Relaxed crystal structures

Mg2C3 (Pnnm), relaxed in r2SCANh:
{"group": "Pnnm", "cell": {"a": 5.258, "b": 6.389, "c": 3.715}, "sites": [["Mg", "4g", 0.392, 0.2091, 0], ["C", "2a", 0, 0, 0], ["C", "4g", 0.2067, 0.8829, 0]]}

MgAl2C2 (P-3m1), relaxed in r2SCANh:
{"group": "P-3m1", "cell": {"a": 3.368, "c": 5.77}, "sites": [["Mg", "1a", 0, 0, 0], ["Al", "2d", "1/3", "2/3", 0.6493], ["C", "2d", "1/3", "2/3", 0.2705]]}

Mg3P2 (P-3m1), relaxed in r2SCANh:
{"group": "P-3m1", "cell": {"a": 4.139, "c": 6.533}, "sites": [["Mg", "1a", 0, 0, 0], ["Mg", "2d", "1/3", "2/3", 0.6447], ["P", "2d", "1/3", "2/3", 0.2358]]}

ScMg3Al5C6 (P31m), relaxed in r2SCANh:
{"group": "P31m", "cell": {"a": 5.963, "c": 5.786}, "sites": [["Mg", "3c", 0.6517, 0, 0], ["Sc", "1a", 0, 0, 0.6591], ["Al", "2b", "1/3", "2/3", 0.6471], ["Al", "3c", 0.3366, 0, 0.3482], ["C", "1a", 0, 0, 0.2675], ["C", "2b", "1/3", "2/3", 0.2663], ["C", "3c", 0.3541, 0, 0.7289]]}

Mg5WC4 (Pmmn), relaxed in r2SCANh:
{"group": "Pmmn", "origin": 2, "cell": {"a": 7.331, "b": 7.038, "c": 5.302}, "sites": [["W", "2a", 0.25, 0.25, 0.2806], ["Mg", "2b", 0.25, 0.75, 0.3031], ["Mg", "8g", 0.9456, 0.9925, 0.2464], ["C", "4e", 0.25, 0.0173, 0.0728], ["C", "4f", 0.0192, 0.25, 0.4829]]}

LiMg4ReC4 (Pmmn), relaxed in r2SCANh:
{"group": "Pmmn", "origin": 2, "cell": {"a": 7.204, "b": 6.949, "c": 5.315}, "sites": [["Re", "2a", 0.25, 0.25, 0.2713], ["Li", "2b", 0.25, 0.75, 0.3239], ["Mg", "8g", 0.9521, 0.9852, 0.2472], ["C", "4e", 0.25, 0.0218, 0.0683], ["C", "4f", 0.0252, 0.25, 0.4722]]}

Mg2WBe3C4 (P-3m1), relaxed in HSE06:
{"group": "P-3m1", "cell": {"a": 6.434, "c": 5.552}, "sites": [["Mg", "1a", 0, 0, 0], ["Mg", "3e", 0.5, 0, 0], ["W", "2d", "1/3", "2/3", 0.6229], ["Be", "6i", 0.8417, 0.1583, 0.6391], ["C", "2d", "1/3", "2/3", 0.2776], ["C", "6i", 0.8357, 0.1643, 0.2775]]}

Ca2Mg3WC4 (P-3m1), relaxed in r2SCANh:
{"group": "P-3m1", "cell": {"a": 7.301, "c": 6.414}, "sites": [["Ca", "1a", 0, 0, 0], ["Ca", "3e", 0.5, 0, 0], ["W", "2d", "1/3", "2/3", 0.6306], ["Mg", "6i", 0.8366, 0.1634, 0.6411], ["C", "2d", "1/3", "2/3", 0.3222], ["C", "6i", 0.8183, 0.1817, 0.2679]]}

CaMg2P2 (P-3m1), relaxed in r2SCANh:
{"group": "P-3m1", "cell": {"a": 4.23, "c": 6.946}, "sites": [["Ca", "1a", 0, 0, 0], ["Mg", "2d", "1/3", "2/3", 0.6349], ["P", "2d", "1/3", "2/3", 0.254]]}

Mg2GaAl3C4 (P-3m1), relaxed in HSE06:
{"group": "P-3m1", "cell": {"a": 6.751, "c": 5.809}, "sites": [["Mg", "1a", 0, 0, 0], ["Mg", "3e", 0.5, 0, 0], ["Ga", "2d", "1/3", "2/3", 0.6592], ["Al", "6i", 0.8322, 0.1678, 0.6487], ["C", "2d", "1/3", "2/3", 0.2579], ["C", "6i", 0.8359, 0.1641, 0.2713]]}

ScMg3Al5C6 (Cm), relaxed in r2SCANh:
{"group": "Cm", "cell": {"a": 5.936, "b": 10.185, "c": 5.768, "beta": 89.57}, "sites": [["Sc", "2a", 0, 0, 0], ["Mg", "4b", 0.0007, 0.3325, 0.0125], ["Mg", "2a", 0.3424, 0, 0.6685], ["Al", "4b", 0.8311, 0.1696, 0.6613], ["Al", "2a", 0.6666, 0, 0.367], ["Al", "4b", 0.1682, 0.1656, 0.3681], ["C", "2a", 0.3345, 0, 0.2672], ["C", "4b", 0.8365, 0.166, 0.2841], ["C", "2a", 0.6912, 0, 0.7494], ["C", "4b", 0.1537, 0.1728, 0.7492]]}

YMg3Al5C6 (Cm), relaxed in r2SCANh:
{"group": "Cm", "cell": {"a": 5.994, "b": 10.277, "c": 5.922, "beta": 89.35}, "sites": [["Y", "2a", 0, 0, 0], ["Mg", "4b", -0.0004, 0.3328, 0.0007], ["Mg", "2a", 0.3399, 0, 0.655], ["Al", "4b", 0.8303, 0.1692, 0.6488], ["Al", "2a", 0.6629, 0, 0.365], ["Al", "4b", 0.17, 0.1679, 0.3651], ["C", "2a", 0.3365, 0, 0.2648], ["C", "4b", 0.8369, 0.1664, 0.2818], ["C", "2a", 0.6861, 0, 0.7301], ["C", "4b", 0.1533, 0.175, 0.7334]]}

YMg5Al9C10 (Cm), relaxed in r2SCANh:
{"group": "Cm", "cell": {"a": 5.929, "b": 17.01, "c": 5.87, "beta": 89.52}, "sites": [["Y", "2a", -0.0002, 0, 0.0001], ["Mg", "4b", 0.497, 0.1024, 0.0004], ["Mg", "4b", 0.0033, 0.201, 0.0004], ["Mg", "2a", 0.3404, 0, 0.6546], ["Al", "4b", 0.8319, 0.1031, 0.6461], ["Al", "4b", 0.3314, 0.2024, 0.6524], ["Al", "2a", 0.6626, 0, 0.3629], ["Al", "4b", 0.1726, 0.102, 0.3635], ["Al", "4b", 0.6654, 0.2006, 0.3535], ["C", "2a", 0.3355, 0, 0.2628], ["C", "4b", 0.8355, 0.1006, 0.2787], ["C", "4b", 0.3369, 0.201, 0.274], ["C", "2a", 0.6891, 0, 0.7265], ["C", "4b", 0.1588, 0.1065, 0.7332], ["C", "4b", 0.6595, 0.1998, 0.7294]]}

YMg7Al13C14 (P1), relaxed in r2SCANh:
{"group": "P1", "cell": {"a": 8.983, "b": 8.99, "c": 5.844, "alpha": 89.83, "beta": 89.96, "gamma": 119.84}, "sites": [["Y", "1a", 0.0009, 0.0002, -0.002], ["Mg", "1a", 0.1463, 0.4315, -0.002], ["Mg", "1a", 0.2884, 0.8572, -0.0027], ["Mg", "1a", 0.4319, 0.2901, 0.0036], ["Mg", "1a", 0.5635, 0.7091, -0.0025], ["Mg", "1a", 0.7138, 0.1448, 0.0013], ["Mg", "1a", 0.8548, 0.5651, 0.0037], ["Mg", "1a", 0.1969, 0.2453, 0.6519], ["Al", "1a", 0.3339, 0.6676, 0.65], ["Al", "1a", 0.4779, 0.0945, 0.6534], ["Al", "1a", 0.6187, 0.5245, 0.653], ["Al", "1a", 0.7538, 0.95, 0.6447], ["Al", "1a", 0.9007, 0.3792, 0.6522], ["Al", "1a", 0.0503, 0.8021, 0.6442], ["Al", "1a", 0.2434, 0.0492, 0.3619], ["Al", "1a", 0.3824, 0.4782, 0.355], ["Al", "1a", 0.5213, 0.9044, 0.3516], ["Al", "1a", 0.6655, 0.3332, 0.3555], ["Al", "1a", 0.8058, 0.7565, 0.3594], ["Al", "1a", 0.9525, 0.1946, 0.3617], ["Al", "1a", 0.0952, 0.6152, 0.3517], ["C", "1a", 0.1919, 0.2399, 0.2611], ["C", "1a", 0.3334, 0.6676, 0.2717], ["C", "1a", 0.479, 0.0969, 0.2744], ["C", "1a", 0.6186, 0.5226, 0.2737], ["C", "1a", 0.7612, 0.9515, 0.2777], ["C", "1a", 0.9031, 0.3818, 0.2739], ["C", "1a", 0.048, 0.8084, 0.277], ["C", "1a", 0.2395, 0.0353, 0.7315], ["C", "1a", 0.3934, 0.4923, 0.7363], ["C", "1a", 0.5207, 0.9033, 0.7298], ["C", "1a", 0.6643, 0.3338, 0.7319], ["C", "1a", 0.8126, 0.7622, 0.7246], ["C", "1a", 0.938, 0.1853, 0.7317], ["C", "1a", 0.0935, 0.6122, 0.7286]]}

YMg4Al7C8 (P3m1), relaxed in HSE06:
{"group": "P3m1", "cell": {"a": 6.851, "c": 5.885}, "sites": [["Y", "1a", 0, 0, -0.0014], ["Mg", "3d", 0.4985, 0.5015, 0.0014], ["Mg", "1b", "1/3", "2/3", 0.665], ["Al", "3d", 0.8315, 0.1685, 0.6451], ["Al", "1c", "2/3", "1/3", 0.353], ["Al", "3d", 0.1719, 0.8281, 0.3629], ["C", "1b", "1/3", "2/3", 0.2553], ["C", "3d", 0.833, 0.167, 0.2782], ["C", "1c", "2/3", "1/3", 0.7273], ["C", "3d", 0.1593, 0.8407, 0.7286]]}

YMg5Al9C10 (P1), relaxed in HSE06:
{"group": "P1", "cell": {"a": 5.905, "b": 9.024, "c": 5.866, "alpha": 89.81, "beta": 90.1, "gamma": 71.15}, "sites": [["Y", "1a", -0.0002, 0.0004, -0.0024], ["Mg", "1a", 0.395, 0.2071, 0.0018], ["Mg", "1a", 0.6065, 0.796, -0.0016], ["Mg", "1a", 0.7935, 0.4028, 0.0004], ["Mg", "1a", 0.2059, 0.5928, 0.0003], ["Al", "1a", 0.3426, -0.0015, 0.6467], ["Mg", "1a", 0.7249, 0.2062, 0.6529], ["Al", "1a", 0.9337, 0.7908, 0.6446], ["Al", "1a", 0.1342, 0.4018, 0.654], ["Al", "1a", 0.5317, 0.6007, 0.6525], ["Al", "1a", 0.6648, 0.0001, 0.361], ["Al", "1a", 0.0665, 0.2042, 0.3632], ["Al", "1a", 0.2721, 0.7958, 0.3589], ["Al", "1a", 0.465, 0.4018, 0.3568], ["Al", "1a", 0.8661, 0.5963, 0.3527], ["C", "1a", 0.3315, 0, 0.2788], ["C", "1a", 0.731, 0.2016, 0.2613], ["C", "1a", 0.9341, 0.7982, 0.2764], ["C", "1a", 0.1334, 0.4013, 0.275], ["C", "1a", 0.5343, 0.5999, 0.2733], ["C", "1a", 0.6729, 0.9851, 0.7309], ["C", "1a", 0.0875, 0.1981, 0.7325], ["C", "1a", 0.2649, 0.8005, 0.7253], ["C", "1a", 0.4505, 0.4142, 0.7379], ["C", "1a", 0.8635, 0.5959, 0.7295]]}

YMg5Al9C10 (P1), relaxed in HSE06:
{"group": "P1", "cell": {"a": 5.91, "b": 9.034, "c": 6.789, "alpha": 118.37, "beta": 89.96, "gamma": 70.95}, "sites": [["Y", "1a", 0.0017, -0.004, -0.002], ["Mg", "1a", 0.3936, 0.2032, -0.0014], ["Mg", "1a", 0.6108, 0.7975, 0.0014], ["Mg", "1a", 0.7921, 0.4087, 0.0024], ["Mg", "1a", 0.2046, 0.5961, -0.002], ["Al", "1a", 0.419, 0.8545, 0.6463], ["Mg", "1a", 0.7965, 0.0676, 0.6539], ["Al", "1a", 0.0054, 0.6507, 0.6445], ["Al", "1a", 0.2004, 0.2617, 0.6541], ["Al", "1a", 0.5976, 0.4633, 0.6509], ["Al", "1a", 0.8027, 0.7424, 0.3566], ["Al", "1a", 0.2006, 0.9397, 0.3635], ["Al", "1a", 0.3967, 0.5412, 0.3528], ["Al", "1a", 0.5858, 0.1461, 0.3621], ["Al", "1a", 0.9933, 0.3438, 0.3582], ["C", "1a", 0.4848, 0.7077, 0.2752], ["C", "1a", 0.8813, 0.9047, 0.2636], ["C", "1a", 0.0804, 0.5088, 0.2762], ["C", "1a", 0.2743, 0.1102, 0.2784], ["C", "1a", 0.6772, 0.3089, 0.273], ["C", "1a", 0.7268, 0.88, 0.734], ["C", "1a", 0.1431, 0.0894, 0.7328], ["C", "1a", 0.3195, 0.6913, 0.7245], ["C", "1a", 0.5014, 0.3095, 0.7362], ["C", "1a", 0.9164, 0.4874, 0.7258]]}

YMg4Al7C8 (P1), relaxed in r2SCANh:
{"group": "P1", "cell": {"a": 6.853, "b": 6.849, "c": 6.829, "alpha": 120.33, "beta": 75.24, "gamma": 120.13}, "sites": [["Y", "1a", 0.0009, 0.0007, -0.0008], ["Mg", "1a", 0.4939, -0.0095, -0.012], ["Mg", "1a", 0.0044, 0.5042, -0.0013], ["Mg", "1a", 0.5, 0.5, 0.0013], ["Mg", "1a", 0.1711, 0.1651, 0.6498], ["Al", "1a", 0.6642, 0.1542, 0.651], ["Al", "1a", 0.1736, 0.6551, 0.6433], ["Al", "1a", 0.6584, 0.6571, 0.6483], ["Al", "1a", 0.3343, 0.8473, 0.356], ["Al", "1a", 0.8337, 0.844, 0.3632], ["Al", "1a", 0.3394, 0.3453, 0.3582], ["Al", "1a", 0.8278, 0.3482, 0.3608], ["C", "1a", 0.3391, 0.0285, 0.7356], ["C", "1a", 0.8214, 0.0283, 0.735], ["C", "1a", 0.3394, 0.5465, 0.7309], ["C", "1a", 0.8323, 0.529, 0.724], ["C", "1a", 0.167, 0.9613, 0.2602], ["C", "1a", 0.668, 0.9709, 0.2779], ["C", "1a", 0.1667, 0.4716, 0.2781], ["C", "1a", 0.6679, 0.4747, 0.2804]]}

YMg5Al9C10 (P1), relaxed in r2SCANh:
{"group": "P1", "cell": {"a": 5.909, "b": 9.035, "c": 6.789, "alpha": 118.36, "beta": 89.98, "gamma": 70.97}, "sites": [["Y", "1a", 0.0018, -0.0039, -0.0019], ["Mg", "1a", 0.3934, 0.2035, -0.0013], ["Mg", "1a", 0.6108, 0.7973, 0.0014], ["Mg", "1a", 0.7919, 0.4089, 0.0026], ["Mg", "1a", 0.2049, 0.596, -0.0021], ["Al", "1a", 0.4192, 0.8543, 0.6458], ["Mg", "1a", 0.7968, 0.0673, 0.6538], ["Al", "1a", 0.0053, 0.6506, 0.644], ["Al", "1a", 0.2009, 0.2614, 0.6536], ["Al", "1a", 0.5979, 0.4629, 0.6505], ["Al", "1a", 0.8026, 0.7424, 0.3568], ["Al", "1a", 0.2006, 0.9399, 0.3638], ["Al", "1a", 0.3965, 0.5414, 0.3534], ["Al", "1a", 0.5858, 0.1462, 0.3624], ["Al", "1a", 0.9933, 0.344, 0.3587], ["C", "1a", 0.4845, 0.7077, 0.275], ["C", "1a", 0.881, 0.9051, 0.2645], ["C", "1a", 0.0802, 0.5088, 0.2763], ["C", "1a", 0.2744, 0.1105, 0.2788], ["C", "1a", 0.6771, 0.3092, 0.2736], ["C", "1a", 0.7269, 0.8796, 0.7333], ["C", "1a", 0.1436, 0.0891, 0.7322], ["C", "1a", 0.3199, 0.6909, 0.7239], ["C", "1a", 0.5018, 0.3092, 0.7362], ["C", "1a", 0.9168, 0.4872, 0.7256]]}

YMg5Al9C10 (Cm), relaxed in r2SCANh:
{"group": "Cm", "cell": {"a": 29.616, "b": 3.412, "c": 5.864, "beta": 90.1}, "sites": [["Y", "2a", 0.0024, 0, 0.0005], ["Mg", "2a", 0.2021, 0, 0.0072], ["Mg", "2a", 0.3974, 0, -0.0101], ["Mg", "2a", 0.6073, 0, 0.0224], ["Mg", "2a", 0.7992, 0, -0.0008], ["Mg", "2a", 0.0717, 0, 0.6679], ["Al", "2a", 0.2687, 0, 0.6504], ["Al", "2a", 0.465, 0, 0.6383], ["Al", "2a", 0.6713, 0, 0.6616], ["Al", "2a", 0.8658, 0, 0.6453], ["Al", "2a", 0.1369, 0, 0.3708], ["Al", "2a", 0.3335, 0, 0.3478], ["Al", "2a", 0.5373, 0, 0.3775], ["Al", "2a", 0.7353, 0, 0.3565], ["Al", "2a", 0.9314, 0, 0.3537], ["C", "2a", 0.0699, 0, 0.2706], ["C", "2a", 0.2677, 0, 0.2725], ["C", "2a", 0.4669, 0, 0.2785], ["C", "2a", 0.6692, 0, 0.2842], ["C", "2a", 0.8662, 0, 0.2672], ["C", "2a", 0.1413, 0, 0.7454], ["C", "2a", 0.3346, 0, 0.7244], ["C", "2a", 0.5295, 0, 0.733], ["C", "2a", 0.7377, 0, 0.7305], ["C", "2a", 0.9316, 0, 0.7223]]}
